Relaxed structures: P63/mmc Mg(0001) on R-3c GaF3(0001)

9 cells of Mg(0001) on 4 of GaF3(0001), with [2-1-10] along [1-210]; the film is strained by +2.5% and +2.5% in the plane and −1.1% along its normal. The learned potential PET-MAD placed the film on the substrate, for up to three pairs of terminations. DFT then relaxed up to 6 Å on each side of the interface, with the rest of the substrate held and the rest of the film rigid, and the same atoms of each slab alone.

The interface (F108Ga36Mg45), relaxed in r2SCAN+rVV10:
189
Lattice="-9.6583 0 0 4.8291 -8.3643 0 0 0 46.08" pbc="T T F"
F 2.479 -6.597 7.097
F 0.064 -2.415 7.097
F -1.402 -7.274 7.306
F -3.817 -3.092 7.306
F -4.212 -7.075 7.689
F -6.627 -2.893 7.689
Ga -2.645 -7.053 8.488
Ga -5.06 -2.871 8.488
Ga 2.52 -6.931 8.761
Ga 0.105 -2.749 8.761
F -0.621 -4.233 9.54
F -3.035 -0.051 9.54
F -3.242 -5.717 9.737
F 1.489 -5.698 9.655
F -5.48 -4.319 9.65
F -5.657 -1.535 9.737
F -0.926 -1.516 9.655
F -7.895 -0.137 9.65
F 3.972 -6.907 9.837
F -0.976 -6.828 9.758
F 1.558 -2.725 9.837
F -3.391 -2.646 9.758
Ga -4.754 -5.56 10.836
Ga -0.062 -5.63 10.785
Ga -7.169 -1.378 10.836
Ga -2.477 -1.447 10.785
F -4.156 -6.976 11.927
F 0.671 -6.984 11.891
F -6.333 -5.432 11.902
F -1.544 -5.421 11.916
F 0.876 -4.367 11.863
F -3.943 -4.28 11.925
F -6.571 -2.794 11.927
F -1.744 -2.802 11.891
F -8.748 -1.25 11.902
F -3.959 -1.239 11.916
F -1.539 -0.184 11.863
F -6.358 -0.098 11.925
Ga 0.004 -8.352 13.02
Ga -2.41 -4.17 13.02
Ga 2.405 -4.194 12.997
Ga -0.009 -0.012 12.997
F -3.293 -8.237 14.1
F 1.536 -8.237 14.1
F -0.879 -7.098 14.1
F 3.951 -7.098 14.1
F -3.072 -5.576 14.1
F 1.757 -5.576 14.1
F -5.708 -4.054 14.1
F -0.879 -4.054 14.1
F -3.293 -2.916 14.1
F 1.536 -2.916 14.1
F -5.487 -1.394 14.1
F -0.657 -1.394 14.1
Ga -2.415 -6.97 15.198
Ga 2.415 -6.97 15.198
Ga -4.829 -2.788 15.198
Ga 0 -2.788 15.198
F -3.95 -6.843 16.297
F 0.879 -6.843 16.297
F -1.536 -5.704 16.297
F 3.293 -5.704 16.297
F -4.172 -4.182 16.297
F 0.657 -4.182 16.297
F -6.365 -2.66 16.297
F -1.536 -2.66 16.297
F -3.951 -1.522 16.297
F 0.879 -1.522 16.297
F -6.586 0 16.297
F -1.757 0 16.297
Ga -4.829 -5.576 17.396
Ga 0 -5.576 17.396
Ga -7.244 -1.394 17.396
Ga -2.415 -1.394 17.396
F -5.487 -6.97 18.495
F -0.657 -6.97 18.495
F -3.293 -5.449 18.495
F 1.536 -5.449 18.495
F -5.708 -4.31 18.495
F -0.879 -4.31 18.495
F -7.901 -2.788 18.495
F -3.072 -2.788 18.495
F -5.708 -1.266 18.495
F -0.879 -1.266 18.495
F -8.122 -0.128 18.495
F -3.293 -0.128 18.495
Ga -2.415 -4.182 19.594
Ga 2.415 -4.182 19.594
Ga -4.829 0 19.594
Ga 0 0 19.594
F -1.536 -8.237 20.693
F 3.293 -8.237 20.693
F -3.95 -7.098 20.693
F 0.879 -7.098 20.693
F -1.757 -5.576 20.693
F 3.072 -5.576 20.693
F -3.95 -4.054 20.693
F 0.879 -4.054 20.693
F -6.365 -2.916 20.693
F -1.536 -2.916 20.693
F -4.172 -1.394 20.693
F 0.657 -1.394 20.693
Ga -2.407 -6.97 21.778
Ga 2.416 -6.971 21.792
Ga -4.827 -2.787 21.772
Ga -0.006 -2.79 21.791
F -5.684 -1.493 22.849
F -3.098 -8.347 22.889
F -5.684 -6.822 22.875
F -0.885 -6.847 22.877
F -3.281 -5.713 22.876
F 1.538 -5.718 22.901
F -5.505 -4.173 22.859
F -0.609 -4.185 22.907
F -3.314 -2.673 22.887
F -8.109 -2.638 22.857
F -0.907 -1.548 22.886
F -3.07 -0.008 22.867
Ga -4.806 -5.543 23.949
Ga -7.21 -1.377 23.925
Ga 0 -5.603 24.009
Ga -2.464 -1.406 23.99
F -3.941 -4.305 25.021
F -6.571 -2.778 25.006
F -8.799 -1.387 25.049
F -1.516 -0.039 24.959
F 0.66 -6.963 25.105
F -6.344 -5.515 25.063
F -1.511 -5.438 25.082
F -1.742 -2.689 25.147
F -3.925 -1.227 25.15
F -6.446 -0.165 25.108
F -4.157 -6.91 25.186
F 0.898 -4.328 25.161
Ga 0.023 -0.064 25.988
Ga -7.153 -4.18 26.093
Ga -2.429 -4.171 26.295
Ga -0.061 -8.326 26.356
F -5.625 -3.905 27.101
F 1.936 -5.502 27.419
F 1.689 -2.963 27.4
F -1.161 -0.406 27.42
F -8.313 -0.087 27.352
F -5.24 -6.378 27.996
Mg 2.649 -7.129 28.575
Mg -7.09 -1.567 28.658
Mg 0.96 -4.333 28.837
Mg -0.546 -7.178 28.906
Mg -3.625 -7.121 28.898
Mg -5.167 -4.473 28.865
Mg -3.888 -1.571 28.9
Mg -2.09 -4.355 28.952
Mg -0.807 -1.611 29.047
Mg 1.146 -8.054 31.306
Mg 2.672 -5.274 31.348
Mg -5.446 -2.509 31.325
Mg -2.131 -8.129 31.373
Mg 4.301 -8.048 31.416
Mg -3.735 -5.308 31.426
Mg -0.507 -5.281 31.429
Mg 1.047 -2.482 31.38
Mg -2.231 -2.513 31.47
Mg -3.765 -7.149 33.937
Mg -0.546 -7.149 33.937
Mg 2.673 -7.149 33.937
Mg -5.375 -4.361 33.937
Mg -2.156 -4.361 33.937
Mg 1.064 -4.361 33.937
Mg -6.985 -1.573 33.937
Mg -3.766 -1.573 33.937
Mg -0.546 -1.573 33.937
Mg -2.155 -8.084 36.523
Mg 1.065 -8.084 36.523
Mg 4.284 -8.084 36.523
Mg -3.764 -5.296 36.523
Mg -0.545 -5.296 36.523
Mg 2.674 -5.296 36.523
Mg -5.374 -2.508 36.523
Mg -2.155 -2.508 36.523
Mg 1.065 -2.508 36.523
Mg -3.764 -7.151 39.109
Mg -0.545 -7.151 39.109
Mg 2.675 -7.151 39.109
Mg -5.374 -4.362 39.109
Mg -2.155 -4.362 39.109
Mg 1.065 -4.362 39.109
Mg -6.984 -1.574 39.109
Mg -3.764 -1.574 39.109
Mg -0.545 -1.574 39.109

The strained slab of P63/mmc Mg(0001) alone (Mg45), relaxed in r2SCAN+rVV10:
45
Lattice="-9.6583 0 0 4.8291 -8.3643 0 0 0 24" pbc="T T F"
Mg -3.72 -7.147 6.844
Mg -0.5 -7.146 6.844
Mg 2.718 -7.147 6.845
Mg -5.331 -4.358 6.843
Mg -2.111 -4.357 6.844
Mg 1.109 -4.357 6.844
Mg -6.939 -1.569 6.842
Mg -3.719 -1.57 6.845
Mg -0.501 -1.569 6.848
Mg -2.108 -8.075 9.425
Mg 1.11 -8.077 9.425
Mg 4.33 -8.076 9.425
Mg -3.72 -5.288 9.424
Mg -0.5 -5.285 9.426
Mg 2.718 -5.289 9.425
Mg -5.333 -2.501 9.425
Mg -2.11 -2.5 9.426
Mg 1.114 -2.498 9.425
Mg -3.719 -7.146 11.986
Mg -0.499 -7.146 11.986
Mg 2.72 -7.146 11.986
Mg -5.329 -4.358 11.986
Mg -2.109 -4.358 11.986
Mg 1.11 -4.358 11.986
Mg -6.938 -1.57 11.986
Mg -3.719 -1.57 11.986
Mg -0.499 -1.57 11.986
Mg -2.108 -8.081 14.572
Mg 1.111 -8.081 14.572
Mg 4.331 -8.081 14.572
Mg -3.718 -5.293 14.572
Mg -0.498 -5.293 14.572
Mg 2.721 -5.293 14.572
Mg -5.327 -2.505 14.572
Mg -2.108 -2.505 14.572
Mg 1.111 -2.505 14.572
Mg -3.718 -7.147 17.158
Mg -0.498 -7.147 17.158
Mg 2.721 -7.147 17.158
Mg -5.327 -4.359 17.158
Mg -2.108 -4.359 17.158
Mg 1.112 -4.359 17.158
Mg -6.937 -1.571 17.158
Mg -3.718 -1.571 17.158
Mg -0.498 -1.571 17.158

The interface (F108Ga36Mg45), relaxed in r2SCAN+rVV10:
189
Lattice="-9.6583 0 0 4.8291 -8.3643 0 0 0 48" pbc="T T F"
F 2.068 -6.608 7.329
F -0.347 -2.426 7.329
Ga 1.887 -6.741 9.031
Ga -0.528 -2.559 9.031
F -0.037 -6.668 9.491
F -2.451 -2.486 9.491
F -3.871 -5.138 9.572
F -6.285 -0.956 9.572
F 3.67 -6.696 9.77
F -0.715 -4.225 9.779
F 1.255 -2.514 9.77
F -3.13 -0.043 9.779
F 1.726 -5.182 10.036
F -0.689 -1 10.036
Ga -4.861 -5.651 10.889
Ga 0.027 -5.488 10.928
Ga -7.276 -1.469 10.889
Ga -2.387 -1.306 10.928
F -4.179 -7.064 11.89
F -1.561 -5.437 11.921
F -6.594 -2.882 11.89
F -3.976 -1.255 11.921
F 0.658 -6.936 11.997
F -6.323 -5.428 12.034
F -3.998 -4.329 12.031
F -1.756 -2.754 11.997
F -8.737 -1.246 12.034
F -6.412 -0.147 12.031
F 0.803 -4.255 12.134
F -1.612 -0.072 12.134
Ga -0.02 -8.356 13.06
Ga 4.821 -8.356 13.121
Ga -2.435 -4.174 13.06
Ga 2.406 -4.174 13.121
F -3.301 -8.225 14.192
F 1.505 -8.222 14.184
F -0.892 -7.105 14.182
F 3.966 -7.07 14.204
F -3.04 -5.587 14.168
F 1.765 -5.579 14.191
F -5.715 -4.043 14.192
F -0.91 -4.04 14.184
F -3.306 -2.922 14.182
F 1.552 -2.888 14.204
F -5.455 -1.405 14.168
F -0.649 -1.397 14.191
Ga -2.415 -6.97 15.29
Ga 2.415 -6.97 15.29
Ga -4.829 -2.788 15.29
Ga 0 -2.788 15.29
F -3.95 -6.843 16.389
F 0.879 -6.843 16.389
F -1.536 -5.704 16.389
F 3.293 -5.704 16.389
F -4.172 -4.182 16.389
F 0.657 -4.182 16.389
F -6.365 -2.66 16.389
F -1.536 -2.66 16.389
F -3.951 -1.522 16.389
F 0.879 -1.522 16.389
F -6.586 0 16.389
F -1.757 0 16.389
Ga -4.829 -5.576 17.488
Ga 0 -5.576 17.488
Ga -7.244 -1.394 17.488
Ga -2.415 -1.394 17.488
F -5.487 -6.97 18.587
F -0.657 -6.97 18.587
F -3.293 -5.449 18.587
F 1.536 -5.449 18.587
F -5.708 -4.31 18.587
F -0.879 -4.31 18.587
F -7.901 -2.788 18.587
F -3.072 -2.788 18.587
F -5.708 -1.266 18.587
F -0.879 -1.266 18.587
F -8.122 -0.128 18.587
F -3.293 -0.128 18.587
Ga -2.415 -4.182 19.685
Ga 2.415 -4.182 19.685
Ga -4.829 0 19.685
Ga 0 0 19.685
F -1.536 -8.237 20.784
F 3.293 -8.237 20.784
F -3.95 -7.098 20.784
F 0.879 -7.098 20.784
F -1.757 -5.576 20.784
F 3.072 -5.576 20.784
F -3.95 -4.054 20.784
F 0.879 -4.054 20.784
F -6.365 -2.916 20.784
F -1.536 -2.916 20.784
F -4.172 -1.394 20.784
F 0.657 -1.394 20.784
Ga -2.415 -6.97 21.883
Ga 2.415 -6.97 21.883
Ga -4.829 -2.788 21.883
Ga 0 -2.788 21.883
F -0.876 -1.503 22.941
F 1.723 -8.361 22.972
F -0.88 -6.84 22.974
F 3.936 -6.835 22.99
F -3.305 -5.724 22.994
F 1.518 -5.731 22.978
F -5.437 -4.182 23.002
F -0.678 -4.186 22.958
F -8.127 -2.644 22.978
F -3.288 -2.643 22.973
F -5.706 -1.528 22.994
F -7.874 0 22.981
Ga -2.392 -1.366 24.029
Ga -4.83 -5.603 24.106
Ga -0.023 -5.572 24.062
Ga -7.246 -1.392 24.088
F 0.869 -4.301 25.078
F -1.723 -2.779 25.103
F -8.789 -1.207 25.139
F -1.547 -0.091 25.102
F -4.141 -6.982 25.202
F 0.562 -6.974 25.206
F -1.599 -5.483 25.156
F -6.341 -5.354 25.19
F -6.57 -2.748 25.208
F -3.907 -1.398 25.218
F -6.33 -0.159 25.233
F -3.953 -4.354 25.262
Ga -2.371 -4.111 26.19
Ga -4.738 -0.094 26.225
Ga 2.36 -4.127 26.291
Ga -0.033 -0.025 26.306
F 1.304 -2.818 27.133
F 3.962 -6.965 27.203
F 1.636 -5.564 27.232
F -0.932 -1.43 27.212
F 1.534 -8.16 27.328
F -0.897 -4.289 27.27
F -6.131 -3.859 27.724
F -3.281 -3.484 27.652
F -5.619 -0.669 27.715
F -8.42 -0.056 27.663
Ga -0.152 -2.811 28.398
Ga 2.552 -6.813 28.474
F -0.277 -6.979 29.645
F -3.46 -1.455 29.605
Mg -6.742 -3.553 29.652
Mg -3.362 -3.467 29.68
Mg -5.247 -0.601 29.663
Mg -8.474 -0.372 29.665
Mg -5.052 -6.105 30.522
Mg -1.915 -6.112 30.487
Mg -1.873 -0.562 30.522
Mg 1.241 -6.011 30.678
Mg -0.13 -3.232 30.867
Mg -6.834 -1.421 32.425
Mg -5.156 -4.128 32.795
Mg -3.505 -7.017 33.013
Mg 2.898 -7.016 33.02
Mg -2.019 -4.217 32.962
Mg -3.593 -1.398 33.002
Mg -0.352 -7.038 33.09
Mg 1.369 -4.216 33.113
Mg -0.312 -1.345 33.071
Mg -5.134 -6.051 35.542
Mg -1.915 -6.051 35.542
Mg 1.305 -6.051 35.542
Mg -6.744 -3.263 35.542
Mg -3.525 -3.263 35.542
Mg -0.305 -3.263 35.542
Mg -8.354 -0.475 35.542
Mg -5.134 -0.475 35.542
Mg -1.915 -0.475 35.542
Mg -3.524 -6.986 38.127
Mg -0.304 -6.986 38.127
Mg 2.915 -6.986 38.127
Mg -5.133 -4.198 38.127
Mg -1.914 -4.198 38.127
Mg 1.306 -4.198 38.127
Mg -6.743 -1.41 38.127
Mg -3.523 -1.41 38.127
Mg -0.304 -1.41 38.127
Mg -5.133 -6.053 40.714
Mg -1.914 -6.053 40.714
Mg 1.306 -6.053 40.714
Mg -6.743 -3.265 40.714
Mg -3.523 -3.265 40.714
Mg -0.304 -3.265 40.714
Mg -8.352 -0.477 40.714
Mg -5.133 -0.477 40.714
Mg -1.914 -0.477 40.714
